Relaxed structures from a DFT study of these cases:
- interstitial C in VSi2 (P6222)
- off-center C on V's site in VSi2 (P6222)
- C on Si's site in VSi2 (P6222)

They can include metastable forms and reference structures, such as a clean host or a free molecule. Learned potentials proposed many of the starting structures, and made any amorphous part.

A periodic cell (CSi162V81), relaxed in r2SCAN:
244
Lattice="13.5865 0 0 -6.7932 11.7662 0 0 0 18.989" pbc="T T T"
C 0 0 0
V -1.088 1.956 1.05
V 7.881 9.81 1.05
Si 5.636 0.638 1.055
Si 10.163 0.64 1.057
V 3.404 1.967 1.055
V 7.924 1.958 1.058
Si 1.164 3.34 1.055
Si 5.687 3.279 1.056
Si 10.226 3.285 1.054
Si -1.158 4.574 1.066
Si 3.38 4.567 1.057
Si 7.9 4.553 1.056
V -3.397 5.883 1.054
V 1.134 5.889 1.055
V 5.659 5.877 1.055
Si -1.107 7.213 1.056
Si 3.413 7.199 1.057
Si 7.951 7.193 1.066
Si 5.629 8.427 1.055
Si -3.433 8.481 1.054
Si 1.106 8.487 1.056
V -1.131 9.808 1.058
V 3.389 9.799 1.055
Si -3.37 11.126 1.057
Si 1.157 11.128 1.055
Si 1.238 0.845 1.222
Si 5.555 10.921 1.222
V 6.793 0 3.163
V 11.322 0.017 3.185
Si -0.029 1.295 3.209
Si 4.529 1.275 3.168
Si 9.058 1.28 3.168
Si 6.793 2.643 3.166
Si 2.27 2.66 3.181
Si 11.325 2.651 3.161
V -0.002 3.93 3.172
V 4.527 3.921 3.169
V 9.062 3.917 3.163
Si -2.266 5.203 3.169
Si 2.263 5.207 3.168
Si 6.795 5.196 3.166
Si -0.001 6.571 3.166
Si 4.53 6.559 3.168
Si 9.059 6.563 3.169
V -2.269 7.849 3.163
V 2.266 7.845 3.169
V 6.795 7.836 3.172
Si -4.531 9.115 3.161
Si 0.001 9.124 3.166
Si 4.524 9.106 3.181
Si -2.265 10.486 3.168
Si 2.265 10.491 3.168
Si 6.822 10.471 3.209
V -4.528 11.749 3.185
Si 3.427 0.642 5.283
Si 7.951 0.639 5.275
Si 12.477 0.632 5.299
V 1.132 1.961 5.28
V 5.662 1.961 5.276
V 10.191 1.961 5.276
Si -1.16 3.285 5.279
Si 3.376 3.285 5.284
Si 7.901 3.283 5.274
Si 1.159 4.562 5.279
Si 5.688 4.56 5.277
Si 10.215 4.56 5.276
V -1.131 5.883 5.276
V 3.397 5.883 5.278
V 7.925 5.884 5.276
Si -3.422 7.206 5.276
Si 1.105 7.206 5.277
Si 5.634 7.204 5.279
Si -1.108 8.483 5.274
Si 3.418 8.482 5.284
Si 7.953 8.482 5.279
V -3.398 9.805 5.276
V 1.131 9.805 5.276
V 5.661 9.805 5.28
Si -5.684 11.134 5.299
Si -1.157 11.128 5.275
Si 3.366 11.125 5.283
Si 1.107 0.643 7.394
Si 5.635 0.638 7.385
Si 10.164 0.64 7.387
V -1.132 1.962 7.389
V 3.397 1.962 7.388
V 7.926 1.961 7.385
Si 1.158 3.285 7.387
Si 5.687 3.283 7.386
Si 10.216 3.284 7.385
Si -1.158 4.562 7.386
Si 3.371 4.562 7.388
Si 7.9 4.56 7.385
V -3.397 5.883 7.385
V 1.132 5.884 7.386
V 5.661 5.882 7.386
Si -1.106 7.206 7.385
Si 3.423 7.204 7.388
Si 7.951 7.204 7.386
Si -3.422 8.482 7.385
Si 1.106 8.483 7.386
Si 5.636 8.481 7.387
V -5.661 9.804 7.389
V -1.133 9.805 7.385
V 3.396 9.805 7.388
Si -3.371 11.127 7.387
Si 1.158 11.128 7.385
Si 5.686 11.123 7.394
V 2.266 0 9.494
V 6.793 0 9.494
V 11.321 0 9.494
Si 0 1.279 9.494
Si 4.53 1.277 9.495
Si 9.056 1.277 9.494
Si 2.265 2.646 9.495
Si 6.793 2.644 9.494
Si 11.321 2.646 9.494
V 0 3.924 9.494
V 4.529 3.922 9.495
V 9.057 3.922 9.494
Si -2.264 5.2 9.493
Si 2.264 5.2 9.496
Si 6.793 5.198 9.494
Si 0 6.568 9.494
Si 4.529 6.566 9.496
Si 9.057 6.566 9.493
V -2.264 7.844 9.494
V 2.264 7.844 9.495
V 6.793 7.843 9.494
Si -4.528 9.12 9.494
Si 0 9.122 9.494
Si 4.528 9.12 9.495
Si -2.263 10.489 9.494
Si 2.263 10.489 9.495
Si 6.793 10.487 9.494
Si 3.422 0.64 11.602
Si 7.951 0.638 11.604
Si 12.48 0.643 11.595
V 1.132 1.962 11.6
V 5.66 1.961 11.604
V 10.189 1.962 11.601
Si -1.158 3.285 11.602
Si 3.371 3.284 11.604
Si 7.899 3.283 11.603
Si 1.158 4.562 11.603
Si 5.687 4.56 11.604
Si 10.216 4.562 11.601
V -1.132 5.884 11.603
V 3.397 5.883 11.604
V 7.925 5.882 11.603
Si -3.423 7.204 11.601
Si 1.106 7.206 11.604
Si 5.635 7.204 11.603
Si -1.106 8.483 11.603
Si 3.422 8.482 11.604
Si 7.951 8.481 11.602
V -3.396 9.805 11.601
V 1.133 9.805 11.604
V 5.661 9.804 11.6
Si -5.686 11.123 11.595
Si -1.158 11.128 11.604
Si 3.371 11.127 11.602
Si 1.109 0.632 13.69
Si 5.636 0.639 13.714
Si 10.159 0.642 13.706
V -1.132 1.961 13.709
V 3.395 1.961 13.713
V 7.925 1.961 13.713
Si 1.16 3.285 13.71
Si 5.686 3.283 13.715
Si 10.211 3.285 13.705
Si -1.159 4.562 13.71
Si 3.371 4.56 13.713
Si 7.898 4.56 13.712
V -3.397 5.883 13.711
V 1.131 5.883 13.713
V 5.662 5.884 13.713
Si -1.105 7.206 13.712
Si 3.422 7.206 13.713
Si 7.953 7.204 13.71
Si -3.418 8.482 13.705
Si 1.108 8.483 13.715
Si 5.633 8.482 13.71
V -5.661 9.805 13.709
V -1.131 9.805 13.713
V 3.398 9.805 13.713
Si -3.366 11.125 13.706
Si 1.157 11.128 13.714
Si 5.684 11.134 13.69
V 2.265 0.017 15.804
V 6.793 0 15.826
Si 0.029 1.295 15.78
Si 4.528 1.28 15.821
Si 9.058 1.275 15.821
Si 6.794 2.643 15.823
Si 2.262 2.651 15.828
Si 11.317 2.66 15.808
V 0.002 3.93 15.817
V 4.524 3.917 15.826
V 9.059 3.921 15.82
Si -2.263 5.207 15.821
Si 2.266 5.203 15.82
Si 6.792 5.196 15.823
Si 0.001 6.571 15.823
Si 4.527 6.563 15.82
Si 9.056 6.559 15.821
V -2.266 7.845 15.82
V 2.269 7.849 15.826
V 6.791 7.836 15.817
Si -4.524 9.106 15.808
Si -0.001 9.124 15.823
Si 4.531 9.115 15.828
Si -2.265 10.491 15.821
Si 2.265 10.486 15.821
Si 6.764 10.471 15.78
V 4.528 11.749 15.804
Si 12.348 0.845 17.767
Si -5.555 10.921 17.767
Si 3.424 0.64 17.932
Si 7.95 0.638 17.934
V 1.088 1.956 17.939
V 5.662 1.958 17.931
V 10.182 1.967 17.934
Si -1.164 3.34 17.934
Si 3.361 3.285 17.935
Si 7.9 3.279 17.933
Si 1.158 4.574 17.923
Si 5.686 4.553 17.933
Si 10.206 4.567 17.932
V -1.134 5.889 17.934
V 3.397 5.883 17.935
V 7.927 5.877 17.934
Si -3.413 7.199 17.932
Si 1.107 7.213 17.933
Si 5.635 7.193 17.923
Si 7.957 8.427 17.934
Si -1.106 8.487 17.933
Si 3.433 8.481 17.935
V -3.389 9.799 17.934
V 1.131 9.808 17.931
V 5.706 9.81 17.939
Si -1.157 11.128 17.934
Si 3.37 11.126 17.932

A periodic cell (CSi162V80), relaxed in r2SCAN:
243
Lattice="13.5865 0 0 -6.7932 11.7662 0 0 0 18.989" pbc="T T T"
Si 1.084 0.578 1.037
Si 10.116 0.661 1.036
Si 1.134 3.293 1.049
Si 10.221 3.275 1.037
Si 7.907 4.543 1.047
Si 5.638 8.368 1.043
V 3.395 9.79 1.048
Si 5.624 0.632 1.055
V 3.373 1.956 1.058
V 7.902 1.954 1.054
Si 5.68 3.275 1.053
Si -1.164 4.54 1.079
Si 3.349 4.543 1.053
V 1.136 5.887 1.053
V 5.654 5.857 1.051
V 10.195 5.869 1.056
Si -1.104 7.188 1.063
Si 3.409 7.188 1.054
Si 7.966 7.178 1.05
Si -3.415 8.465 1.06
Si 1.107 8.479 1.054
V 7.953 9.74 1.064
V -1.132 9.801 1.057
Si 5.711 10.809 1.112
Si -3.378 11.109 1.059
Si 1.159 11.129 1.051
C 12.71 0.857 1.271
Si -0.11 1.444 3.007
V 11.368 0.05 3.082
V 2.247 0.017 3.154
V 6.793 -0.001 3.163
Si 4.522 1.284 3.162
Si 9.078 1.3 3.154
Si 2.245 2.646 3.163
Si 6.789 2.641 3.165
Si 11.329 2.651 3.157
V 0.003 3.942 3.191
V 4.534 3.924 3.163
V 9.061 3.924 3.161
Si -2.259 5.216 3.175
Si 2.268 5.199 3.165
Si 6.799 5.192 3.163
Si 0.006 6.571 3.17
Si 4.534 6.561 3.165
Si 9.063 6.561 3.169
V -2.256 7.848 3.173
V 6.807 7.824 3.168
V 2.275 7.852 3.166
Si -4.512 9.106 3.175
Si 0.005 9.126 3.165
Si 4.555 9.124 3.156
Si -2.266 10.493 3.167
Si 2.28 10.5 3.155
Si 6.842 10.468 3.207
Si 12.509 0.651 5.229
Si 3.423 0.64 5.271
Si 7.962 0.641 5.266
V 1.138 1.961 5.282
V 5.665 1.961 5.275
V 10.187 1.97 5.282
Si -1.158 3.289 5.284
Si 3.373 3.284 5.27
Si 7.904 3.284 5.274
Si 1.164 4.565 5.283
Si 5.689 4.561 5.275
Si 10.219 4.561 5.279
V -1.129 5.891 5.285
V 3.401 5.888 5.275
V 7.93 5.881 5.276
Si -3.418 7.207 5.279
Si 1.116 7.211 5.276
Si 5.641 7.204 5.276
Si -1.098 8.487 5.276
Si 3.433 8.491 5.27
Si 7.953 8.485 5.278
V -3.392 9.806 5.279
V 1.15 9.811 5.266
V 5.672 9.802 5.277
Si -5.678 11.149 5.281
Si -1.154 11.131 5.273
Si 3.402 11.143 5.267
Si 1.108 0.645 7.391
Si 5.638 0.64 7.383
Si 10.167 0.642 7.382
V -1.131 1.961 7.39
V 3.396 1.964 7.383
V 7.928 1.962 7.384
Si 1.158 3.285 7.385
Si 5.689 3.284 7.384
Si 10.218 3.286 7.388
Si -1.157 4.562 7.387
Si 3.374 4.563 7.383
Si 7.901 4.561 7.385
V -3.395 5.887 7.389
V 1.135 5.889 7.386
V 5.663 5.884 7.385
Si -1.103 7.212 7.389
Si 3.426 7.21 7.383
Si 7.954 7.206 7.387
Si -3.421 8.486 7.387
Si 1.112 8.491 7.383
Si 5.638 8.488 7.385
V -5.66 9.809 7.383
V -1.13 9.81 7.384
V 3.401 9.811 7.381
Si -3.369 11.131 7.386
Si 1.164 11.132 7.38
Si 5.688 11.142 7.372
V 2.265 0.001 9.497
V 6.794 0 9.493
V 11.323 0.002 9.493
Si 0 1.279 9.498
Si 4.528 1.278 9.494
Si 9.058 1.278 9.494
Si 2.265 2.645 9.495
Si 6.793 2.644 9.494
Si 11.321 2.646 9.495
V 0.001 3.923 9.494
V 4.529 3.923 9.494
V 9.058 3.923 9.495
Si -2.264 5.202 9.497
Si 2.266 5.2 9.493
Si 6.794 5.2 9.494
Si 0.001 6.568 9.496
Si 4.529 6.569 9.493
Si 9.058 6.569 9.496
V -2.264 7.846 9.496
V 2.265 7.846 9.494
V 6.794 7.846 9.495
Si -4.53 9.125 9.496
Si 0.001 9.123 9.494
Si 4.529 9.124 9.493
Si -2.265 10.489 9.495
Si 2.265 10.49 9.492
Si 6.792 10.491 9.492
Si 3.422 0.637 11.607
Si 7.951 0.637 11.605
Si 12.48 0.637 11.604
V 1.131 1.96 11.608
V 5.66 1.96 11.604
V 10.19 1.96 11.606
Si -1.158 3.286 11.602
Si 3.371 3.282 11.604
Si 7.899 3.282 11.603
Si 1.159 4.562 11.604
Si 5.687 4.56 11.603
Si 10.214 4.561 11.605
V -1.132 5.885 11.604
V 3.396 5.884 11.602
V 7.924 5.883 11.603
Si -3.423 7.207 11.606
Si 1.107 7.208 11.604
Si 5.635 7.206 11.603
Si -1.107 8.484 11.606
Si 3.423 8.486 11.603
Si 7.95 8.486 11.607
V -3.398 9.806 11.607
V 1.132 9.806 11.604
V 5.661 9.806 11.604
Si -5.688 11.131 11.613
Si -1.159 11.128 11.605
Si 3.37 11.128 11.604
Si 1.092 0.648 13.739
Si 5.631 0.637 13.716
Si 10.168 0.639 13.718
V -1.132 1.963 13.704
V 3.393 1.959 13.715
V 7.924 1.96 13.713
Si 1.154 3.283 13.714
Si 5.685 3.281 13.712
Si 10.219 3.28 13.717
Si -1.16 4.562 13.711
Si 3.367 4.56 13.712
Si 7.899 4.559 13.71
V 1.131 5.885 13.711
V 5.659 5.881 13.711
V 10.188 5.882 13.714
Si -1.108 7.204 13.715
Si 3.419 7.205 13.71
Si 7.951 7.203 13.712
Si -3.426 8.483 13.718
Si 1.103 8.483 13.715
Si 5.634 8.483 13.712
V -1.136 9.805 13.716
V 3.395 9.808 13.718
V 7.92 9.805 13.724
Si -3.381 11.126 13.719
Si 1.158 11.125 13.718
Si 5.68 11.127 13.717
Si 4.521 1.271 15.825
Si 9.054 1.272 15.817
Si 2.255 2.639 15.817
Si 6.786 2.635 15.821
Si 11.331 2.64 15.828
V -0.002 3.924 15.817
V 4.526 3.916 15.819
V 9.053 3.919 15.818
Si -2.263 5.191 15.823
Si 2.262 5.197 15.822
Si 6.789 5.19 15.819
Si -0.003 6.56 15.825
Si 4.522 6.558 15.814
Si 9.055 6.562 15.823
V -2.266 7.836 15.826
V 2.26 7.839 15.822
V 6.79 7.838 15.817
Si -4.536 9.118 15.829
Si -0.003 9.118 15.825
Si 4.527 9.113 15.82
Si -2.271 10.482 15.828
Si 2.267 10.488 15.835
Si 6.773 10.499 15.836
V -4.541 11.76 15.841
V -0.008 11.759 15.825
V 4.533 11.763 15.829
Si -0.041 1.26 15.869
Si 3.411 0.624 17.939
Si 7.953 0.627 17.932
V 1.162 1.975 17.897
V 5.655 1.951 17.936
V 10.157 1.971 17.906
Si 3.369 3.278 17.932
Si 7.893 3.276 17.929
Si 5.682 4.548 17.929
Si 1.159 4.552 17.934
Si 10.207 4.555 17.928
V -1.129 5.867 17.944
V 3.398 5.879 17.929
V 7.921 5.871 17.925
Si -3.425 7.196 17.932
Si 1.108 7.202 17.933
Si 5.631 7.18 17.913
Si -1.107 8.473 17.938
Si 3.42 8.477 17.933
Si 7.947 8.463 17.929
V -3.402 9.791 17.937
V 1.127 9.797 17.933
V 5.648 9.781 17.927
Si -5.75 11.12 17.942
Si -1.165 11.119 17.935
Si 3.417 11.143 17.94
Si -1.124 3.255 17.95
Si 12.431 0.902 18.326

A periodic cell (CSi162V80), relaxed in r2SCAN:
243
Lattice="13.5865 0 0 -6.7932 11.7662 0 0 0 18.989" pbc="T T T"
C 11.503 1.955 0.212
Si 1.111 0.654 1.038
V 7.936 1.96 1.042
Si 5.692 3.285 1.05
Si 10.183 3.28 1.01
Si 5.637 0.64 1.052
Si 10.151 0.627 1.085
V 3.406 1.962 1.056
Si 1.14 3.276 1.052
Si -1.075 4.639 1.117
Si 3.366 4.555 1.055
Si 7.899 4.559 1.054
V -3.363 5.847 1.059
V 1.17 5.91 1.055
V 5.67 5.887 1.055
Si -1.088 7.208 1.056
Si 3.435 7.215 1.06
Si 7.962 7.2 1.058
Si -3.409 8.479 1.058
Si 1.12 8.49 1.056
Si 5.653 8.493 1.067
V -5.648 9.81 1.069
V -1.13 9.802 1.054
V 3.416 9.831 1.055
Si -3.375 11.132 1.053
Si 1.149 11.127 1.051
Si 5.726 11.093 1.144
Si -0.058 1.337 3.093
V 9.093 3.89 3.145
V 2.263 0.006 3.163
Si 4.535 1.28 3.164
Si 9.068 1.279 3.178
Si 2.255 2.642 3.157
Si 6.8 2.637 3.157
Si 11.385 2.553 3.173
V 0.013 3.917 3.183
V 4.541 3.92 3.162
Si -2.25 5.177 3.182
Si 2.271 5.195 3.164
Si 6.806 5.192 3.167
Si 0.009 6.561 3.169
Si 4.539 6.56 3.167
Si 9.072 6.553 3.163
V -2.257 7.84 3.165
V 2.271 7.844 3.166
V 6.808 7.828 3.171
Si -4.516 9.107 3.172
Si 0.005 9.122 3.165
Si 4.537 9.117 3.174
Si -2.261 10.49 3.164
Si 2.265 10.489 3.167
Si 6.818 10.473 3.205
V 4.521 11.741 3.207
V -0.001 11.761 3.166
Si 3.425 0.639 5.274
Si 7.95 0.634 5.279
Si 12.499 0.641 5.275
V 1.137 1.953 5.274
V 5.668 1.959 5.273
V 10.194 1.955 5.292
Si -1.158 3.274 5.287
Si 3.376 3.279 5.269
Si 7.912 3.278 5.27
Si 10.221 4.544 5.278
Si 1.163 4.555 5.28
Si 5.694 4.557 5.275
V -1.129 5.878 5.279
V 3.402 5.882 5.275
V 7.936 5.877 5.274
Si -3.415 7.198 5.274
Si 1.113 7.203 5.279
Si 5.641 7.202 5.277
Si -1.102 8.479 5.276
Si 3.425 8.479 5.281
Si 7.959 8.479 5.279
V -3.393 9.805 5.276
V 1.134 9.801 5.277
V 5.666 9.801 5.287
Si -5.678 11.135 5.287
Si -1.156 11.124 5.275
Si 3.373 11.123 5.29
Si 1.109 0.64 7.392
Si 5.636 0.637 7.384
Si 10.166 0.636 7.391
V -1.13 1.957 7.399
V 3.398 1.959 7.385
V 7.927 1.959 7.387
Si 1.161 3.279 7.385
Si 5.69 3.28 7.383
Si 10.219 3.281 7.392
Si -1.155 4.557 7.388
Si 3.373 4.557 7.383
Si 7.903 4.556 7.383
V -3.393 5.881 7.385
V 1.133 5.88 7.386
V 5.664 5.88 7.385
Si -1.105 7.203 7.387
Si 3.424 7.201 7.387
Si 7.954 7.2 7.386
Si -3.421 8.48 7.385
Si 1.108 8.48 7.387
Si 5.638 8.478 7.391
V -5.659 9.801 7.387
V -1.13 9.803 7.385
V 3.4 9.801 7.39
Si -3.369 11.127 7.385
Si 1.16 11.125 7.387
Si 5.689 11.129 7.388
Si 0.002 1.275 9.501
Si 4.529 1.276 9.493
Si 9.058 1.277 9.494
Si 2.266 2.643 9.495
Si 6.794 2.644 9.492
Si 11.323 2.644 9.499
V 0.002 3.921 9.496
V 4.531 3.921 9.493
V 9.059 3.922 9.495
Si -2.263 5.199 9.497
Si 2.267 5.198 9.494
Si 6.796 5.199 9.493
Si 0.002 6.565 9.495
Si 4.531 6.566 9.496
Si 9.06 6.566 9.495
V -2.263 7.843 9.496
V 2.266 7.843 9.496
V 6.796 7.842 9.497
Si -4.528 9.12 9.496
Si 0 9.12 9.495
Si 4.531 9.12 9.498
Si -2.264 10.487 9.494
Si 2.265 10.487 9.495
Si 6.795 10.486 9.497
V -4.528 11.764 9.497
V 0 11.765 9.494
V 4.531 11.765 9.498
Si 3.422 0.639 11.603
Si 7.95 0.638 11.598
Si 12.48 0.639 11.61
V 1.133 1.963 11.607
V 5.66 1.963 11.6
V 10.188 1.962 11.603
Si -1.159 3.283 11.605
Si 3.37 3.286 11.603
Si 7.897 3.287 11.599
Si 1.159 4.562 11.605
Si 5.685 4.565 11.602
Si 10.215 4.562 11.606
V -1.132 5.884 11.604
V 3.396 5.886 11.604
V 7.924 5.887 11.603
Si -3.424 7.207 11.605
Si 1.106 7.205 11.604
Si 5.634 7.21 11.607
Si -1.107 8.482 11.605
Si 3.422 8.485 11.606
Si 7.951 8.487 11.608
V -3.398 9.806 11.605
V 1.131 9.804 11.603
V 5.66 9.809 11.609
Si -5.688 11.129 11.609
Si -1.159 11.126 11.602
Si 3.368 11.127 11.604
Si 1.1 0.646 13.719
Si 5.628 0.641 13.706
Si 10.171 0.639 13.71
V -1.136 1.966 13.718
V 3.393 1.963 13.709
V 7.915 1.964 13.697
Si 1.153 3.287 13.716
Si 5.68 3.288 13.708
Si 10.214 3.283 13.715
Si -1.159 4.562 13.711
Si 3.368 4.565 13.712
Si 7.893 4.564 13.707
V 1.13 5.885 13.713
V 5.658 5.888 13.714
V 10.187 5.885 13.713
Si -1.108 7.206 13.715
Si 3.42 7.21 13.715
Si 7.946 7.209 13.716
Si -3.425 8.483 13.716
Si 1.105 8.483 13.713
Si 5.631 8.489 13.72
V -1.135 9.806 13.712
V 3.394 9.808 13.714
V 7.92 9.809 13.722
Si -3.375 11.128 13.712
Si 1.154 11.13 13.705
Si 5.678 11.132 13.725
V 2.262 0 15.82
Si -0.007 1.288 15.828
Si 4.524 1.278 15.817
Si 9.02 1.267 15.769
Si 6.78 2.643 15.813
Si 2.273 2.655 15.813
Si 11.332 2.668 15.838
V 0.001 3.932 15.827
V 4.529 3.929 15.819
V 9.044 3.92 15.812
Si -2.261 5.199 15.817
Si 2.269 5.213 15.822
Si 6.789 5.204 15.822
Si -0.002 6.564 15.829
Si 4.531 6.58 15.825
Si 9.056 6.568 15.823
V -2.266 7.842 15.826
V 2.264 7.851 15.825
V 6.792 7.858 15.829
Si -4.532 9.123 15.828
Si -0.006 9.118 15.82
Si 4.532 9.142 15.835
Si -2.272 10.487 15.821
Si 2.252 10.48 15.811
Si 6.788 10.509 15.837
V -0.015 11.762 15.811
V 11.318 0.025 15.852
Si 3.425 0.641 17.93
Si 7.912 0.626 17.921
V 1.161 1.973 17.899
V 5.649 1.964 17.929
V 10.098 1.968 17.866
Si 3.38 3.287 17.933
Si 7.858 3.301 17.922
Si 1.189 4.567 17.938
Si 5.676 4.574 17.931
Si 10.192 4.575 17.891
V -1.126 5.842 17.946
V 3.407 5.897 17.937
V 7.924 5.886 17.932
Si -3.42 7.201 17.938
Si 1.112 7.21 17.935
Si 5.637 7.222 17.938
Si -1.106 8.476 17.931
Si 3.42 8.492 17.939
Si 7.953 8.483 17.941
V -3.39 9.796 17.936
V 1.123 9.805 17.931
Si -5.656 11.119 17.936
Si -1.167 11.124 17.93
Si 3.333 11.111 17.91
Si 12.528 0.704 18.042
Si -1.037 3.239 18.038
V 5.648 9.859 17.965

A periodic cell (CSi162V80), relaxed in r2SCAN:
243
Lattice="13.5865 0 0 -6.7932 11.7662 0 0 0 18.989" pbc="T T T"
C 11.777 2.713 0.662
Si -1.214 4.588 1.045
Si -1.121 7.214 1.046
Si -3.355 11.117 1.045
Si 1.17 0.633 1.057
Si 5.635 0.641 1.058
Si 10.066 0.557 1.064
V 3.392 1.958 1.057
V 7.912 1.959 1.066
Si 1.207 3.286 1.052
Si 5.674 3.28 1.058
Si 10.068 3.358 1.069
Si 3.37 4.557 1.055
Si 7.847 4.589 1.063
V 1.117 5.86 1.051
V 5.647 5.883 1.057
V 10.155 5.905 1.051
Si 3.412 7.198 1.055
Si 7.938 7.219 1.059
Si -3.432 8.488 1.053
Si 1.098 8.471 1.053
Si 5.621 8.478 1.06
V -1.131 9.801 1.053
V 3.372 9.783 1.052
V 7.912 9.822 1.061
Si 1.131 11.109 1.06
Si 5.646 11.082 1.081
Si -0.79 1.713 1.894
Si -2.285 5.201 3.149
V 11.264 0.003 3.162
Si 4.519 1.285 3.172
Si 9.053 1.289 3.181
Si 2.165 2.564 3.179
Si 6.783 2.648 3.17
V 4.52 3.918 3.168
V 9.046 3.924 3.177
V -0.009 3.954 3.173
Si 2.262 5.175 3.164
Si 6.774 5.208 3.178
Si -0.009 6.562 3.162
Si 4.519 6.569 3.167
Si 9.039 6.577 3.17
V -2.276 7.843 3.164
V 2.256 7.837 3.161
V 6.781 7.865 3.169
Si -4.542 9.129 3.168
Si -0.008 9.115 3.166
Si 4.525 9.129 3.165
Si -2.266 10.49 3.164
Si 2.254 10.49 3.174
Si 6.784 10.585 3.175
V -4.481 11.742 3.165
V -0.009 11.765 3.172
Si 11.276 2.648 3.358
Si 12.526 0.678 5.185
Si -5.7 11.168 5.25
Si 3.424 0.636 5.281
Si 7.938 0.632 5.285
V 10.162 1.949 5.335
V 1.152 1.956 5.333
V 5.66 1.958 5.282
Si -1.097 3.252 5.309
Si 3.357 3.279 5.26
Si 7.888 3.283 5.288
Si 1.158 4.555 5.272
Si 5.675 4.557 5.28
Si 10.214 4.551 5.283
V -1.141 5.876 5.267
V 3.392 5.884 5.276
V 7.918 5.883 5.28
Si -3.433 7.206 5.273
Si 1.101 7.2 5.274
Si 5.628 7.207 5.277
Si -1.115 8.479 5.272
Si 3.413 8.483 5.274
Si 7.942 8.493 5.272
V -3.406 9.807 5.275
V 1.122 9.801 5.277
V 5.654 9.799 5.268
Si -1.162 11.121 5.278
Si 3.375 11.133 5.294
Si 5.677 11.152 7.344
Si 1.102 0.634 7.396
Si 5.631 0.633 7.387
Si 10.157 0.63 7.404
V 3.387 1.961 7.383
V 7.918 1.959 7.395
V 12.445 1.956 7.408
Si 1.152 3.287 7.395
Si 5.684 3.283 7.389
Si 10.211 3.289 7.403
Si -1.166 4.56 7.39
Si 3.371 4.557 7.381
Si 7.896 4.563 7.39
V 1.129 5.882 7.385
V 5.656 5.883 7.386
V 10.187 5.884 7.385
Si -1.111 7.202 7.382
Si 3.419 7.205 7.385
Si 7.947 7.209 7.382
Si -3.425 8.482 7.384
Si 1.102 8.479 7.385
Si 5.634 8.49 7.385
V -1.136 9.801 7.386
V 3.393 9.801 7.388
V 7.921 9.808 7.374
Si -3.376 11.124 7.385
Si 1.152 11.122 7.389
V 2.265 0 9.494
V 6.791 0.001 9.498
V 11.323 -0.001 9.495
Si 0.001 1.277 9.5
Si 4.528 1.28 9.495
Si 9.054 1.279 9.502
Si 2.265 2.645 9.497
Si 6.79 2.647 9.499
Si 11.318 2.647 9.504
V -0.002 3.923 9.497
V 4.528 3.925 9.497
V 9.054 3.924 9.501
Si -2.267 5.203 9.499
Si 2.265 5.201 9.492
Si 6.791 5.202 9.497
Si -0.002 6.567 9.494
Si 4.527 6.568 9.494
Si 9.054 6.569 9.494
V -2.266 7.846 9.494
V 2.262 7.844 9.495
V 6.791 7.846 9.492
Si -4.533 9.125 9.491
Si -0.001 9.121 9.495
Si 4.528 9.122 9.494
Si -2.265 10.489 9.494
Si 2.262 10.488 9.497
Si 6.783 10.49 9.478
Si 3.424 0.636 11.603
Si 7.951 0.638 11.609
Si 12.481 0.636 11.603
V 1.134 1.96 11.604
V 5.662 1.96 11.606
V 10.191 1.96 11.607
Si -1.156 3.284 11.604
Si 3.373 3.284 11.604
Si 7.899 3.282 11.608
Si 1.161 4.562 11.602
Si 5.689 4.56 11.606
Si 10.215 4.56 11.608
V -1.131 5.885 11.604
V 3.398 5.884 11.604
V 7.926 5.882 11.605
Si -3.422 7.205 11.603
Si 1.107 7.206 11.604
Si 5.637 7.205 11.603
Si -1.106 8.483 11.604
Si 3.423 8.483 11.603
Si 7.952 8.481 11.601
V -3.396 9.804 11.602
V 1.133 9.805 11.606
V 5.662 9.804 11.601
Si -5.688 11.122 11.594
Si -1.157 11.127 11.605
Si 3.372 11.126 11.605
Si 1.117 0.634 13.703
Si 5.645 0.639 13.715
Si 10.168 0.638 13.712
V -1.129 1.962 13.706
V 3.407 1.959 13.71
V 7.934 1.961 13.718
Si 1.165 3.281 13.706
Si 5.695 3.283 13.715
Si 10.224 3.281 13.718
Si -1.156 4.562 13.707
Si 3.379 4.563 13.712
Si 7.905 4.561 13.715
V -3.394 5.884 13.714
V 1.136 5.881 13.713
V 5.666 5.883 13.713
Si -1.103 7.206 13.711
Si 3.428 7.207 13.712
Si 7.954 7.207 13.712
Si -3.419 8.483 13.712
Si 1.11 8.483 13.714
Si 5.64 8.483 13.712
V -5.654 9.803 13.707
V -1.126 9.804 13.714
V 3.401 9.805 13.712
Si -3.362 11.124 13.71
Si 1.165 11.128 13.718
Si 5.695 11.125 13.708
V 2.274 0 15.818
V 6.806 0.008 15.831
Si 0.018 1.272 15.793
Si 4.542 1.282 15.821
Si 9.085 1.289 15.829
Si 6.808 2.649 15.828
Si 2.283 2.653 15.807
Si 11.336 2.656 15.838
V 0.011 3.931 15.8
V 4.541 3.927 15.821
V 9.065 3.93 15.822
Si -2.251 5.199 15.819
Si 2.274 5.206 15.821
Si 6.8 5.205 15.823
Si 0.004 6.57 15.821
Si 4.535 6.569 15.821
Si 9.062 6.567 15.822
V -2.261 7.846 15.819
V 2.271 7.847 15.821
V 6.797 7.848 15.822
Si -4.525 9.121 15.821
Si 0.006 9.122 15.823
Si 4.536 9.125 15.822
Si -2.256 10.492 15.822
Si 2.272 10.492 15.829
Si 6.802 10.488 15.82
V 4.537 11.756 15.805
Si 3.437 0.639 17.927
Si 7.969 0.64 17.942
Si 12.494 0.632 17.895
V 1.178 1.954 17.878
V 5.679 1.96 17.933
Si -1.055 3.172 17.949
Si 3.382 3.286 17.928
Si 7.919 3.288 17.941
Si 1.16 4.548 17.923
Si 5.697 4.561 17.934
Si 10.22 4.586 17.916
V -1.125 5.873 17.929
V 3.408 5.884 17.932
V 7.929 5.891 17.935
Si -3.421 7.215 17.928
Si 1.111 7.195 17.932
Si 5.639 7.207 17.932
Si -1.103 8.479 17.928
Si 3.421 8.476 17.931
Si 7.952 8.488 17.933
V -3.39 9.805 17.926
V 1.133 9.802 17.932
V 5.666 9.808 17.938
Si -5.673 11.134 17.941
Si -1.15 11.126 17.934
Si 3.406 11.128 17.934
V 10.263 1.966 17.994
